Relaxed point defects in Al4C2SeS (I-4)

Each is one defect in a periodic cell, named by the atoms that it adds and removes. Nearby atoms may have rearranged, and its site needn't be the most stable one. Unless it was free, the lattice is the bulk crystal's, which may come from another functional.

As in place of one Se atom (Al32AsC16S8Se7, charge +1), relaxed in r2SCAN:
64
Lattice="-10.1978 0 0 0 -10.1978 0 -5.0989 -5.0989 9.7406" pbc="T T T"
C -10.19 -10.202 0.022
Se -2.547 -7.664 0.015
Se -7.652 -7.635 0.002
Se -7.629 -2.554 0.005
Se -2.549 -2.523 0.024
C -5.088 -0.003 0.003
Al -4.365 -8.811 1.131
Al -9.341 -8.929 1.25
Al -5.983 -6.312 1.237
Al -0.87 -6.309 1.215
Al -9.315 -3.897 1.192
Al -4.234 -3.844 1.234
Al -0.768 -1.31 1.246
Al -5.951 -1.234 1.261
S -7.641 -10.196 2.433
C -10.159 -7.559 2.408
C -5.12 -7.623 2.439
S -7.625 -5.081 2.426
S -2.56 -5.104 2.42
C -10.17 -2.657 2.41
C -5.079 -2.537 2.438
S -2.131 -10.341 2.79
Al -8.907 -11.929 3.598
Al -6.405 -8.531 3.617
Al -3.818 -6.753 3.627
Al -8.861 -6.724 3.609
Al -11.495 -3.458 3.635
Al -6.396 -3.392 3.626
Al -3.794 -11.955 3.692
Al -11.424 -8.253 3.697
As -10.518 -10.337 4.573
C -7.642 -7.634 4.846
Se -5.077 -10.195 4.858
C -2.581 -7.574 4.892
Se -10.184 -5.101 4.897
Se -5.127 -5.099 4.861
C -2.573 -2.654 4.903
C -7.653 -2.547 4.864
Al -11.95 -11.544 6.117
Al -6.794 -11.489 6.078
Al -3.396 -8.884 6.107
Al -11.897 -6.362 6.136
Al -6.774 -6.382 6.11
Al -8.504 -3.789 6.116
Al -3.444 -3.845 6.147
Al -8.463 -8.787 6.15
S -5.123 -12.754 7.306
S -10.199 -12.739 7.301
C -12.764 -10.203 7.306
C -7.698 -10.192 7.262
S -10.206 -7.669 7.285
S -5.107 -7.645 7.301
C -12.753 -5.104 7.35
C -7.644 -5.097 7.307
Al -6.341 -14.454 8.513
Al -11.453 -14.415 8.508
Al -14.071 -11.066 8.474
Al -8.976 -11.064 8.493
Al -11.462 -9.355 8.496
Al -6.37 -9.306 8.473
Al -14.043 -5.971 8.53
Al -8.932 -5.956 8.499
C -10.197 -10.19 9.737
C -5.125 -10.197 9.686

As in place of one Se atom (Al32AsC16S8Se7, charge +3), loosely relaxed in r2SCAN:
64
Lattice="-10.1978 0 0 0 -10.1978 0 -5.0989 -5.0989 9.7406" pbc="T T T"
C -5.111 -10.16 0.018
C -5.064 -5.11 0.026
Se -7.651 -2.546 0.007
Se -2.508 -2.549 0.017
Al -0.816 -6.356 1.133
Al -9.288 -8.966 1.178
Al -4.264 -8.927 1.236
Al -9.313 -3.858 1.212
Al -4.202 -3.852 1.239
Al -0.82 -1.254 1.203
Al -5.945 -1.245 1.232
Al -5.942 -6.335 1.263
S -2.559 -10.226 2.374
C -10.154 -7.656 2.353
S -2.491 -5.164 2.426
S -7.648 -5.119 2.429
C -10.195 -2.553 2.432
C -5.093 -2.562 2.414
S -7.685 -10.198 2.469
C -5.1 -7.664 2.471
Al -11.63 -8.452 3.25
Al -8.758 -1.839 3.494
Al -3.808 -11.921 3.606
Al -8.916 -6.796 3.616
Al -3.781 -6.793 3.592
Al -11.481 -3.46 3.609
Al -6.356 -3.455 3.608
Al -6.431 -8.516 3.658
C -2.608 -2.675 4.804
Se -5.089 -10.208 4.857
C -7.714 -7.677 4.879
Se -5.083 -5.188 4.872
Se -10.173 -5.108 4.857
C -7.612 -2.57 4.852
C -12.518 -7.815 4.969
As -11.209 -9.497 5.536
Al -11.977 -11.742 6.073
Al -6.814 -11.476 6.083
Al -3.569 -8.873 6.137
Al -6.842 -6.407 6.108
Al -3.447 -3.885 6.085
Al -8.49 -3.807 6.094
Al -8.605 -8.803 6.204
Al -11.736 -6.378 6.199
S -10.195 -12.715 7.231
C -12.545 -10.104 7.182
S -5.061 -12.715 7.261
C -7.708 -10.192 7.266
S -5.107 -7.641 7.291
C -12.735 -5.117 7.293
C -7.617 -5.07 7.308
S -10.119 -7.501 7.489
Al -13.992 -11.099 8.445
Al -11.437 -14.442 8.483
Al -6.304 -14.419 8.481
Al -8.96 -11.063 8.493
Al -6.376 -9.335 8.457
Al -14.025 -5.96 8.49
Al -11.353 -9.247 8.59
Al -8.889 -5.871 8.575
C -15.243 -10.178 9.646
Se -7.646 -12.751 9.715
Se -12.693 -12.723 9.699
C -15.268 -5.101 9.712

As in place of one Se atom (Al32AsC16S8Se7, charge +2, atomic moments summing to 0.6 μB), loosely relaxed in r2SCAN:
64
Lattice="-10.1978 0 0 0 -10.1978 0 -5.0989 -5.0989 9.7406" pbc="T T T"
C -10.186 -10.201 0.012
C -5.089 -10.2 0.009
Se -2.547 -7.667 0.008
Se -7.649 -7.635 0.005
C -5.096 -5.089 0.001
Se -7.627 -2.549 0.008
Se -2.548 -2.525 0.022
Al -4.374 -8.802 1.128
Al -9.336 -8.939 1.245
Al -5.986 -6.304 1.242
Al -0.873 -6.324 1.209
Al -9.298 -3.904 1.194
Al -4.234 -3.841 1.235
Al -0.765 -1.319 1.224
Al -5.953 -1.235 1.266
C -10.154 -7.577 2.414
C -5.128 -7.62 2.439
S -7.627 -5.085 2.436
S -2.56 -5.113 2.411
C -10.174 -2.66 2.401
C -5.077 -2.536 2.44
S -7.663 -10.196 2.451
S -2.139 -10.338 2.764
Al -8.905 -11.965 3.594
Al -6.406 -8.535 3.619
Al -8.859 -6.727 3.619
Al -3.833 -6.745 3.626
Al -11.491 -3.494 3.608
Al -6.394 -3.388 3.628
Al -3.795 -11.924 3.671
Al -11.46 -8.224 3.693
As -10.58 -10.346 4.527
C -7.653 -12.744 4.868
Se -5.076 -10.193 4.857
C -7.635 -7.631 4.854
C -2.601 -7.559 4.896
Se -10.186 -5.106 4.896
Se -5.109 -5.076 4.861
C -2.557 -2.638 4.878
Al -6.793 -11.486 6.078
Al -3.414 -8.872 6.1
Al -11.896 -6.362 6.137
Al -6.765 -6.376 6.117
Al -8.503 -3.794 6.111
Al -11.974 -11.591 6.182
Al -8.439 -8.777 6.181
Al -3.436 -3.843 6.16
S -10.2 -12.734 7.298
S -5.108 -12.745 7.298
C -12.751 -10.186 7.298
C -7.687 -10.195 7.271
S -10.207 -7.671 7.282
S -5.105 -7.644 7.305
C -12.744 -5.1 7.349
C -7.645 -5.094 7.306
Al -6.341 -14.456 8.511
Al -11.452 -14.419 8.515
Al -14.063 -11.085 8.479
Al -8.971 -11.057 8.499
Al -11.449 -9.339 8.508
Al -6.363 -9.306 8.477
Al -14.041 -5.971 8.524
Al -8.931 -5.959 8.503
C -5.111 -10.2 9.69

As in place of one Se atom (Al64AsC32S16Se15, charge -1), relaxed in r2SCAN:
128
Lattice="0 -10.1978 -9.7406 -10.1978 0 -9.7406 10.1978 0 -9.7406" pbc="T T T"
Al -1.257 -8.539 -25.546
Al 1.659 -8.94 -23.158
Al -3.394 -8.898 -23.115
Al -1.691 -6.404 -23.105
C -7.651 -10.197 -21.91
C 2.565 -10.194 -21.911
S 0 -7.628 -21.908
C 2.547 -5.099 -21.912
Al -6.344 -9.332 -20.719
Al -1.245 -9.339 -20.747
Al 3.854 -9.343 -20.721
Al -3.852 -5.96 -20.722
Al 1.236 -5.964 -20.727
Al -1.252 -4.239 -20.718
C -5.1 -10.196 -19.478
Se -2.549 -7.65 -19.487
Se 2.55 -7.65 -19.485
C -0.002 -5.1 -19.48
C 5.099 -5.099 -19.478
Se -2.548 -2.55 -19.479
Se 2.548 -2.549 -19.478
C 0 0.001 -19.466
Al 0.859 -8.949 -18.252
Al -9.338 -8.951 -18.215
Al 5.964 -8.96 -18.234
Al -4.239 -8.944 -18.245
Al 4.238 -6.351 -18.241
Al -5.96 -6.347 -18.242
Al -0.865 -6.347 -18.244
Al 0.854 -3.852 -18.24
Al -4.238 -3.85 -18.242
Al -0.86 -1.247 -18.216
C -0.001 -7.651 -17.049
C 5.1 -7.651 -17.046
C -5.095 -7.645 -17.046
S -2.553 -5.103 -17.047
S 2.548 -5.104 -17.049
C 0.001 -2.566 -17.048
Al -6.406 -8.506 -15.858
Al -1.304 -8.51 -15.854
Al 1.3 -6.787 -15.852
Al 6.41 -6.795 -15.853
Al 3.787 -3.402 -15.853
Al -3.792 -1.692 -15.858
Al 3.799 -8.51 -15.849
Al -8.894 -6.802 -15.847
Al -3.799 -6.783 -15.85
Al -6.399 -3.415 -15.849
Al -1.304 -3.396 -15.847
Al 1.256 -1.658 -15.805
Se 0.001 -10.197 -14.612
C -7.636 -7.642 -14.609
C -2.55 -7.649 -14.609
C 2.548 -7.649 -14.608
C 7.645 -7.637 -14.608
Se -5.098 -5.098 -14.603
Se -0.001 -5.102 -14.612
Se 5.099 -5.099 -14.621
C -2.562 -2.555 -14.609
C 2.552 -2.56 -14.609
As 0 0.001 -14.61
Al -3.41 -8.9 -13.37
Al 1.688 -8.896 -13.368
Al -6.794 -6.407 -13.367
Al -1.689 -6.397 -13.371
Al 3.414 -6.396 -13.373
Al -8.509 -3.801 -13.372
Al -3.403 -3.79 -13.368
Al 1.691 -3.794 -13.365
Al 6.784 -3.801 -13.373
Al -6.787 -1.298 -13.37
Al -1.659 -1.257 -13.417
Al 3.394 -1.3 -13.375
S -5.094 -7.649 -12.173
S 0.001 -7.65 -12.172
S 5.096 -7.646 -12.178
C -2.548 -5.098 -12.171
C 2.552 -5.102 -12.173
C 7.646 -5.095 -12.173
S 0 -2.571 -12.167
S 5.101 -2.553 -12.178
S -5.104 -2.549 -12.173
S 10.197 -2.548 -12.173
C -2.566 -0.004 -12.17
C 7.65 0 -12.169
Al -1.247 -9.338 -10.969
Al -3.849 -5.96 -10.979
Al 1.251 -5.959 -10.977
Al -6.349 -4.237 -10.979
Al -1.237 -4.233 -10.987
Al 3.852 -4.238 -10.982
Al -8.951 -0.859 -10.969
Al -3.854 -0.854 -10.98
Al 1.245 -0.859 -11.006
Al 6.344 -0.866 -10.979
C 0 0 -9.752
Se -2.548 -7.648 -9.738
Se 2.549 -7.648 -9.738
C 0.002 -5.097 -9.739
C 5.099 -5.099 -9.74
Se -2.549 -2.548 -9.745
Se 2.55 -2.547 -9.747
C 5.1 -0.001 -9.738
Al -0.854 -6.345 -8.5
Al -4.238 -3.846 -8.5
Al 0.865 -3.85 -8.503
Al 4.239 -1.253 -8.505
Al -5.964 -1.238 -8.494
Al -0.859 -1.248 -8.512
C -0.002 -7.631 -7.308
S -2.549 -5.094 -7.308
S 2.552 -5.096 -7.306
C 5.095 -2.552 -7.306
C -5.1 -2.547 -7.305
C 0.001 -2.546 -7.308
S -7.627 0.001 -7.315
S -2.548 0.001 -7.31
S 2.547 -0.001 -7.31
S 7.626 -0.001 -7.314
Al -1.3 -3.41 -6.111
Al -3.799 -1.688 -6.109
Al 1.303 -1.687 -6.113
Se 0.001 -5.095 -4.871
C -2.548 -2.548 -4.868
C 2.549 -2.548 -4.869
Se -5.096 -0.001 -4.872
Se 5.097 0 -4.872
Al -1.687 -1.301 -3.627

As in place of one Se atom (Al64AsC32S16Se15, atomic moments summing to 0.6 μB), relaxed in r2SCAN:
128
Lattice="0 -10.1978 -9.7406 -10.1978 0 -9.7406 10.1978 0 -9.7406" pbc="T T T"
C 0.001 -7.653 -26.77
Al -1.311 -8.491 -25.538
As 0.004 -10.195 -24.35
Al 1.707 -8.894 -23.163
Al -3.416 -8.888 -23.118
Al -1.695 -6.386 -23.102
C -2.547 -10.195 -21.929
S 0.002 -7.638 -21.928
Al -6.345 -9.337 -20.723
Al -1.238 -9.333 -20.74
Al 3.845 -9.328 -20.729
Al -3.851 -5.956 -20.72
Al 1.243 -5.952 -20.726
Al -1.25 -4.227 -20.715
C -0.001 -10.197 -19.489
C 5.088 -10.196 -19.484
Se -7.65 -7.656 -19.472
Se 7.643 -7.653 -19.476
Se -2.542 -7.648 -19.494
Se 2.543 -7.644 -19.489
C -0.001 -5.09 -19.475
C 5.097 -5.097 -19.479
C -0.002 0.001 -19.469
Al -9.334 -8.958 -18.223
Al 5.95 -8.951 -18.237
Al -4.229 -8.947 -18.247
Al 0.858 -8.948 -18.247
Al -5.956 -6.35 -18.243
Al -0.861 -6.345 -18.24
Al 4.234 -6.348 -18.244
Al -4.243 -3.848 -18.242
Al 0.869 -3.844 -18.234
Al -0.864 -1.24 -18.223
C -5.089 -7.648 -17.052
S 7.638 -10.193 -17.036
C -0.002 -7.649 -17.047
C 5.091 -7.646 -17.045
S -2.551 -5.1 -17.05
S 2.549 -5.099 -17.048
C -0.003 -2.547 -17.031
S 2.556 -0.005 -17.036
Al -6.391 -8.504 -15.86
Al -1.303 -8.51 -15.852
Al 3.791 -8.509 -15.852
Al -3.794 -6.789 -15.853
Al 1.299 -6.788 -15.851
Al 6.387 -6.777 -15.851
Al -6.406 -3.41 -15.853
Al 3.808 -3.418 -15.852
Al -3.809 -1.694 -15.859
Al -8.886 -6.785 -15.845
Al -1.313 -3.414 -15.845
Al 1.302 -1.705 -15.799
C -2.55 -7.65 -14.609
C -7.616 -7.623 -14.619
C 2.546 -7.649 -14.609
C 7.62 -7.614 -14.597
Se -5.1 -5.099 -14.617
Se -0.001 -5.103 -14.61
Se 5.097 -5.097 -14.607
C -2.582 -2.574 -14.62
C 2.571 -2.579 -14.599
Al -3.41 -8.9 -13.371
Al 1.686 -8.898 -13.37
Al -6.78 -6.387 -13.37
Al -1.69 -6.402 -13.37
Al 3.408 -6.403 -13.369
Al -8.511 -3.795 -13.371
Al -3.421 -3.812 -13.371
Al 1.693 -3.81 -13.363
Al 6.787 -3.794 -13.369
Al -6.791 -1.298 -13.371
Al -1.708 -1.304 -13.425
Al 3.412 -1.309 -13.376
S -0.002 -7.652 -12.173
S -5.099 -7.648 -12.176
S 5.096 -7.647 -12.174
C -7.648 -5.092 -12.173
C -2.553 -5.105 -12.172
C 2.548 -5.109 -12.167
C 7.646 -5.086 -12.165
S -0.006 -2.557 -12.189
S 5.098 -2.55 -12.173
S -5.1 -2.549 -12.177
C 2.546 -0.001 -12.188
C 7.648 0 -12.17
Al -1.248 -9.339 -10.974
Al -3.854 -5.963 -10.978
Al 1.248 -5.97 -10.975
Al -6.347 -4.234 -10.98
Al -1.246 -4.247 -10.985
Al 3.85 -4.243 -10.979
Al -8.953 -0.858 -10.974
Al -3.847 -0.87 -10.987
Al 1.238 -0.862 -10.998
Al 6.342 -0.86 -10.98
Se 2.54 -2.549 -9.754
C -0.002 -5.109 -9.733
C 5.098 -5.099 -9.738
Se -2.545 -2.552 -9.748
Se -7.645 -2.544 -9.736
Se 7.648 -2.541 -9.73
C -5.092 0 -9.744
Al -0.872 -6.356 -8.493
Al -4.236 -3.85 -8.502
Al 0.86 -3.852 -8.5
Al 4.227 -1.252 -8.508
Al -5.953 -1.246 -8.496
Al -0.858 -1.248 -8.508
S -2.549 -5.097 -7.306
S 2.549 -5.098 -7.311
C -5.093 -2.55 -7.305
C -0.001 -2.548 -7.308
C 5.087 -2.55 -7.312
S -2.546 -0.001 -7.311
S 2.543 0 -7.311
Al -1.301 -3.407 -6.11
Al -3.794 -1.687 -6.111
Al 1.3 -1.687 -6.113
Se 0.001 -5.095 -4.871
C -2.548 -2.547 -4.868
C 2.547 -2.547 -4.87
Se -5.096 -0.001 -4.873
Se -0.002 0 -4.872
Se 5.093 0.001 -4.874
Al -1.689 -1.299 -3.628
S 0 -2.545 -2.432
C 2.547 0.001 -2.431
